Relaxed surfaces of BaTiN2 (P4/nmm)

Miller indices refer to the conventional cell with roughly a = 4.0 Å, c = 8.1 Å. A slab's termination, or an adsorbate's site, needn't be the most stable one. Unless it was free, the lattice is the bulk crystal's, which may come from another functional.

A (100) slab (6 Ba, 12 N and 6 Ti atoms), relaxed in r2SCAN:
24
Lattice="3.9853 0 0 0 8.0387 0 0 0 25.7633" pbc="T T F"
Ba 2.989 6.639 7.861
N 0.996 3.747 7.959
Ti 2.989 3.068 8.084
N 2.989 1.292 8.244
N 0.996 6.358 9.627
Ti 0.996 4.515 9.804
N 2.989 3.854 9.901
Ba 0.996 1.185 9.978
Ba 2.989 6.64 11.825
Ti 2.989 3.333 11.934
N 0.996 3.985 11.88
N 2.989 1.528 12.071
N 0.996 6.511 13.693
Ti 0.996 4.706 13.829
Ba 0.996 1.398 13.939
N 2.989 4.054 13.884
Ba 2.989 6.854 15.785
N 0.996 4.184 15.863
Ti 2.989 3.524 15.959
N 2.989 1.681 16.136
N 0.996 6.747 17.52
Ti 0.996 4.971 17.679
N 2.989 4.292 17.804
Ba 0.996 1.4 17.902

A (111) slab (8 Ba, 16 N and 8 Ti atoms), relaxed in r2SCAN:
32
Lattice="5.6361 0 0 2.8181 8.5184 0 0 0 26.0159" pbc="T T F"
Ti 5.636 2.842 8.185
N 5.636 4.649 8.438
Ba 2.818 4.811 8.612
N 1.372 2.059 9.147
N 4.264 2.059 9.147
Ba 5.636 7.549 9.254
N 2.818 7.639 9.605
Ti 5.636 0.842 10.211
Ti 2.818 2.125 10.589
N 2.818 3.858 11.147
Ba 5.636 3.999 11.295
N 1.408 1.033 11.707
N 4.229 1.033 11.707
N 5.636 6.775 12.037
Ba 2.818 6.547 12.085
Ti 5.636 8.457 12.726
Ti 5.636 1.121 13.289
Ba 2.818 3.032 13.931
N 5.636 2.803 13.979
N 1.41 0.027 14.309
N 4.226 0.027 14.309
Ba 5.636 5.58 14.721
N 2.818 5.721 14.869
Ti 2.818 7.454 15.427
Ti 2.818 0.218 15.805
N 2.818 1.94 16.411
Ba 5.636 2.03 16.762
N 4.264 7.52 16.869
N 7.008 7.52 16.869
Ba 2.818 4.768 17.404
N 5.636 4.93 17.578
Ti 5.636 6.736 17.831

A (221) slab (16 Ba, 32 N and 16 Ti atoms), relaxed in r2SCAN:
64
Lattice="5.6361 0 0 2.8181 16.3226 0 0 0 26.903" pbc="T T F"
N 1.335 3.283 8.24
Ti 2.778 12.132 8.31
N 2.756 13.948 8.28
Ba 5.576 14.122 8.403
Ba 5.551 0.531 8.637
N 2.634 0.581 9.035
Ti 2.588 2.395 9.323
N 7.055 11.5 9.396
N 4.164 11.558 9.401
Ti 5.804 3.903 9.573
Ba 2.867 5.917 9.576
N 5.763 5.733 9.824
Ba 5.664 8.606 9.956
N 2.831 8.715 10.291
N 4.205 2.986 10.469
Ti 2.817 10.509 10.631
N 1.393 2.955 10.827
Ti 5.623 11.822 10.818
N 5.628 13.615 11.111
Ba 2.799 13.774 11.194
N 5.594 0.311 11.593
Ba 2.78 0.017 11.651
Ti 5.605 2.068 11.969
N 4.222 10.921 12.085
N 7.047 10.924 12.084
Ti 2.844 3.394 12.168
N 2.852 5.181 12.365
Ba 5.669 5.489 12.501
Ba 2.832 8.04 12.898
N 5.645 8.259 12.9
Ti 5.64 10.034 13.279
N 4.225 2.517 13.398
N 1.411 2.481 13.505
Ti 2.814 11.287 13.623
N 2.809 13.062 14.003
Ba 5.622 13.282 14.005
Ba 2.785 15.832 14.402
N 5.602 16.141 14.537
Ti 2.792 1.605 14.735
N 4.232 10.401 14.818
N 7.043 10.397 14.819
Ti 5.667 2.931 14.934
N 5.678 4.688 15.31
Ba 2.856 4.981 15.252
Ba 5.655 7.547 15.709
N 2.826 7.707 15.792
N 4.243 2.044 16.076
Ti 2.831 9.5 16.085
Ti 5.637 10.812 16.272
N 1.431 2.013 16.434
N 5.623 12.606 16.612
Ba 2.791 12.715 16.947
N 2.691 15.588 17.079
Ti 5.468 1.096 17.33
Ba 5.587 15.404 17.327
N 4.291 9.764 17.502
N 7.035 9.822 17.507
Ti 3.048 2.604 17.58
N 3.002 4.418 17.868
Ba 5.721 4.468 18.266
Ba 2.878 7.199 18.5
N 5.698 7.374 18.623
Ti 5.676 9.189 18.593
N 4.301 1.716 18.663

A (110) slab (8 Ba, 16 N and 8 Ti atoms), relaxed in r2SCAN:
32
Lattice="5.6361 0 0 0 8.0387 0 0 0 27.0722" pbc="T T F"
N 1.409 4.019 8.263
Ba 5.607 1.317 9.087
Ba 2.847 6.722 9.087
N 2.685 1.437 9.447
N 0.134 6.601 9.447
Ti 2.63 3.273 9.477
Ti 0.188 4.766 9.477
N 4.227 4.019 10.534
N 1.409 4.019 10.871
Ba 2.798 1.261 12.113
N 5.609 1.557 12.07
Ti 5.612 3.351 12.14
Ti 2.842 4.688 12.14
N 2.845 6.481 12.07
Ba 0.02 6.778 12.113
N 4.227 4.019 13.484
N 1.409 4.019 13.588
Ti 2.794 3.351 14.932
Ti 0.024 4.688 14.932
Ba 5.616 1.261 14.96
N 2.791 1.557 15.003
N 0.027 6.481 15.003
Ba 2.838 6.778 14.96
N 4.227 4.019 16.201
N 1.409 4.019 16.538
N 5.503 1.437 17.626
Ti 5.448 3.273 17.595
Ti 3.006 4.766 17.595
N 2.952 6.601 17.626
Ba 2.789 1.317 17.985
Ba 0.029 6.722 17.985
N 4.227 4.019 18.809

A (211) slab (12 Ba, 24 N and 12 Ti atoms), relaxed in r2SCAN:
48
Lattice="8.9115 0 0 -3.5646 8.2339 0 0 0 25.9588" pbc="T T F"
Ba 4.892 2.025 7.952
N 7.455 2.527 8.535
Ti -1.507 4.339 8.495
N 2.783 4.675 8.452
N 1.599 7.638 8.721
Ba 4.18 7.763 8.961
N 5.777 4.889 9.14
Ti 1.458 5.829 9.123
Ba 1.253 2.462 9.566
N -0.368 5.116 9.809
Ti 3.928 4.533 10.006
N -2.33 7.834 10.341
N 3.942 2.731 10.371
Ti -2.299 6.071 10.698
N 2.186 5.533 10.908
Ba 3.962 0.002 11.041
Ba 6.654 2.724 11.373
N 4.889 5.628 11.664
Ti 0.443 4.956 11.839
N 0.453 3.168 12.102
N 3.144 8.219 12.073
Ti 3.157 6.436 12.401
N -1.311 5.805 12.456
Ba 0.439 0.347 12.814
Ba 3.126 3.125 13.145
N 1.311 5.901 13.502
Ti 5.754 5.27 13.557
N 3.111 0.304 13.857
N 5.768 3.487 13.886
Ti -0.443 6.75 14.12
N 4.023 6.078 14.294
Ba 5.823 0.748 14.586
Ba -0.397 3.47 14.917
N -2.186 6.173 15.051
Ti 2.299 5.635 15.261
N 8.534 0.741 15.587
N 2.33 3.872 15.618
Ti 4.984 7.173 15.953
N 0.368 6.59 16.15
Ba 2.311 1.01 16.393
Ti -1.458 5.877 16.836
N 3.135 6.817 16.819
Ba 4.731 3.943 16.998
N -1.599 4.068 17.238
N 5.021 0.945 17.424
N -2.783 7.031 17.507
Ti 1.507 7.367 17.464
Ba 7.584 1.447 18.007

A (311) slab (18 Ba, 36 N and 18 Ti atoms), relaxed in r2SCAN:
72
Lattice="8.9724 0 0 -3.6619 11.4292 0 0 0 26.8082" pbc="T T F"
Ti -0.922 7.714 8.085
Ba 7.296 1.499 8.257
N 0.766 7.213 8.315
N 6.731 6.436 8.546
N 4.076 0.451 8.581
Ba 3.456 6.119 8.61
N 0.866 0.438 8.836
Ti -1.19 11.01 9.105
Ti 6.471 4.619 9.396
Ba 1.793 9.516 9.397
N -1.335 8.954 9.522
N 5.02 3.316 9.637
N -0.939 3.69 9.556
Ba 1.657 2.734 9.711
N 4.414 8.098 9.952
Ti 4.619 1.297 10.232
Ti 6.1 7.512 10.213
N 6.265 0.538 10.57
Ba 0.188 6.065 10.731
N 2.792 5.031 11.03
N 5.953 5.563 10.998
Ba 5.113 10.745 11.001
N -0.64 11.345 10.961
Ti 4.366 4.177 11.419
Ti -0.829 9.401 11.658
N 0.821 8.68 11.861
Ba 7.342 2.768 12.015
N 4.02 2.297 12.135
N -2.28 8.001 12.121
N 0.973 1.699 12.344
Ba 3.399 7.428 12.381
Ti 2.579 0.92 12.642
Ti 6.412 6.032 12.925
N -0.944 5.289 13.22
Ba 1.84 10.968 13.173
N 4.878 4.701 13.392
N -1.337 10.33 13.417
Ba 1.701 4.063 13.636
N 4.484 9.742 13.588
Ti -2.871 8.999 13.883
Ti 4.623 2.682 14.167
Ba 0.141 7.603 14.427
N 6.23 1.903 14.465
N 3.182 1.304 14.673
N 5.82 7.03 14.688
Ba -0.139 0.833 14.793
N 2.719 6.351 14.947
Ti 4.369 5.63 15.15
Ti -0.826 10.854 15.389
N 4.18 3.686 15.847
Ba 7.4 4.286 15.807
N -2.412 9.468 15.81
N 0.748 10 15.778
Ba 3.352 8.966 16.077
N 0.937 3.064 16.238
Ti 2.583 2.304 16.576
Ti 6.413 7.519 16.595
N -0.874 6.933 16.857
Ba 5.545 0.868 17.097
N 2.182 0.286 17.171
N 4.875 6.077 17.286
N 4.48 11.342 17.252
Ba 1.748 5.515 17.411
Ti -2.93 10.412 17.413
Ti 4.731 4.021 17.703
N 6.336 3.164 17.972
N 3.127 3.151 18.227
Ba 0.084 8.912 18.198
N 5.782 8.595 18.262
N 2.774 7.818 18.494
Ba -0.094 2.103 18.551
Ti 4.462 7.317 18.723

A (113) slab (12 Ba, 24 N and 12 Ti atoms), relaxed in r2SCAN:
48
Lattice="5.6361 0 0 2.8181 11.6659 0 0 0 27.4223" pbc="T T F"
Ba 2.818 9.763 7.98
N 5.636 9.664 8.267
Ti 2.818 1.868 8.492
N 1.426 0.788 9.075
N 4.21 0.788 9.075
N 2.818 3.403 9.453
Ti 5.636 10.915 9.542
Ba 5.636 3.31 9.706
Ba 5.636 7.506 9.712
N 2.818 7.858 9.917
Ti 5.636 0.183 10.439
N 4.222 10.424 10.949
N 7.05 10.424 10.949
Ti 2.818 8.944 11.351
Ba 2.818 5.483 11.5
N 5.636 1.507 11.683
Ba 2.818 1.513 11.855
N 5.636 5.625 11.863
Ti 5.636 9.747 12.356
N 4.224 8.305 12.759
N 7.049 8.305 12.759
Ti 5.636 6.855 13.212
Ba 5.636 3.477 13.637
N 2.818 3.607 13.726
N 5.636 10.969 13.697
Ba 2.818 11.099 13.785
Ti 2.818 7.721 14.21
N 4.231 6.271 14.663
N 7.042 6.271 14.663
Ti 2.818 4.829 15.066
Ba 2.818 1.397 15.567
N 2.818 8.951 15.56
N 5.636 1.403 15.739
Ba 5.636 9.092 15.922
Ti 5.636 5.631 16.072
N 1.404 4.152 16.473
N 4.232 4.152 16.473
Ti 5.636 2.726 16.984
N 5.636 6.718 17.505
Ba 2.818 7.07 17.71
Ba 2.818 11.266 17.716
Ti 2.818 3.661 17.88
N 5.636 11.173 17.969
N 1.426 2.122 18.347
N 4.21 2.122 18.347
Ti 2.818 1.041 18.93
N 2.818 4.912 19.156
Ba 5.636 4.813 19.442
